Relaxed structures: R-3m KLaO2(0001) on Pmn21 Cu2MgSiS4(010)

4 cells of KLaO2(0001) on 1 of Cu2MgSiS4(010), with [1-100] along [001]; the film is strained by +1.4% and −4.1% in the plane and +1.1% along its normal. The learned potential PET-MAD placed the film on the substrate, for up to three pairs of terminations. DFT then relaxed up to 6 Å on each side of the interface, with the rest of the substrate held and the rest of the film rigid, and the same atoms of each slab alone.

The interface (12 Cu, 12 K, 12 La, 6 Mg, 24 O, 24 S and 6 Si atoms), relaxed in r2SCAN+rVV10:
96
Lattice="6.1539 0 0 0 7.5068 0 0 0 51.2" pbc="T T F"
S 0.742 1.722 6.761
S 0.742 5.784 6.763
Cu 2.822 1.859 7.48
Cu 2.821 5.642 7.484
S 4.043 7.505 7.67
Si 0.052 0 7.798
Mg 0.133 3.753 7.994
S 3.796 3.752 8.146
S 0.677 0.004 9.874
Mg 3.14 0.002 9.973
Si 3.122 3.755 10.184
S 0.988 3.755 10.287
Cu 0.008 5.68 11.05
Cu 0.01 1.832 11.052
S 3.891 2.024 11.179
S 3.89 5.487 11.177
S 0.801 1.72 13.223
S 0.801 5.787 13.223
Cu 3.069 1.895 13.325
Cu 3.069 5.612 13.325
S 4.064 0 14.14
Si 0.047 0 14.246
Mg 0.06 3.753 14.39
S 3.762 3.753 14.485
S 0.685 0 16.286
Mg 3.137 0 16.381
Si 3.124 3.753 16.525
S 0.987 3.753 16.632
Cu 6.146 1.858 17.446
Cu 6.146 5.648 17.446
S 3.878 2.034 17.549
S 3.878 5.473 17.549
S 0.8 1.73 19.596
S 0.8 5.779 19.596
Cu 3.069 1.908 19.712
Cu 3.069 5.601 19.712
S 4.048 0.001 20.511
Si 0.032 0.001 20.589
Mg 0.032 3.755 20.776
S 3.726 3.755 20.892
S 0.696 0.002 22.645
Mg 3.175 0.004 22.788
Si 3.127 3.756 22.965
S 0.946 3.756 23.072
Cu 5.89 1.905 23.293
Cu 5.891 5.606 23.293
S 3.801 2.027 24.014
S 3.801 5.486 24.013
K 5.583 0.013 26.334
K 5.59 3.765 26.335
O 0.516 1.883 27.854
O 0.516 5.651 27.854
O 3.828 0.014 28.111
O 3.828 3.767 28.129
La 1.67 0.013 29.028
La 1.671 3.767 29.026
La 4.743 1.891 29.325
La 4.743 5.643 29.324
O 2.591 1.891 30.338
O 2.591 5.643 30.338
O 5.822 0.013 30.47
O 5.825 3.767 30.469
K 3.706 0.014 32.292
K 0.629 1.891 32.292
K 3.706 3.767 32.292
K 0.629 5.644 32.292
O 1.67 0.014 34.184
O 4.747 1.891 34.184
O 1.67 3.768 34.184
O 4.747 5.644 34.184
La 5.757 0.013 35.409
La 2.68 1.89 35.409
La 5.757 3.767 35.409
La 2.68 5.643 35.409
O 3.691 0.013 36.633
O 0.614 1.89 36.633
O 3.691 3.767 36.633
O 0.614 5.643 36.633
K 1.655 0.014 38.525
K 4.732 1.891 38.525
K 1.655 3.767 38.525
K 4.732 5.644 38.525
O 5.703 0.011 40.349
O 5.703 3.765 40.349
O 2.748 1.886 40.446
O 2.748 5.639 40.446
La 0.616 1.887 41.513
La 0.616 5.64 41.513
La 3.685 0.01 41.762
La 3.685 3.764 41.762
O 1.544 0.01 42.714
O 1.544 3.763 42.714
O 4.807 1.887 42.929
O 4.807 5.64 42.929
K 5.888 0.011 44.506
K 5.888 3.765 44.506

The strained slab of R-3m KLaO2(0001) alone (12 K, 12 La and 24 O atoms), relaxed in r2SCAN+rVV10:
48
Lattice="6.1539 0 0 0 7.5068 0 0 0 32" pbc="T T F"
K 5.574 0.018 6.934
K 5.574 3.772 6.934
O 0.491 1.895 8.429
O 0.491 5.648 8.429
O 3.804 0.018 8.692
O 3.804 3.772 8.692
La 1.648 0.018 9.625
La 1.648 3.772 9.625
La 4.72 1.895 9.912
La 4.72 5.649 9.912
O 2.563 1.895 10.925
O 2.563 5.649 10.925
O 5.794 0.018 11.056
O 5.794 3.772 11.056
K 3.68 0.018 12.885
K 0.603 1.895 12.885
K 3.68 3.771 12.885
K 0.603 5.648 12.885
O 1.644 0.018 14.777
O 4.721 1.895 14.777
O 1.644 3.772 14.777
O 4.721 5.648 14.777
La 5.731 0.017 16.001
La 2.654 1.894 16.001
La 5.731 3.771 16.001
La 2.654 5.647 16.001
O 3.665 0.017 17.225
O 0.588 1.894 17.225
O 3.665 3.771 17.225
O 0.588 5.647 17.225
K 1.628 0.018 19.118
K 4.705 1.895 19.118
K 1.628 3.771 19.118
K 4.705 5.648 19.118
O 5.677 0.015 20.941
O 5.677 3.768 20.941
O 2.722 1.89 21.039
O 2.722 5.643 21.039
La 0.59 1.891 22.106
La 0.59 5.644 22.106
La 3.659 0.014 22.355
La 3.659 3.768 22.355
O 1.517 0.014 23.307
O 1.517 3.767 23.307
O 4.781 1.891 23.522
O 4.781 5.644 23.522
K 5.861 0.015 25.099
K 5.861 3.769 25.099
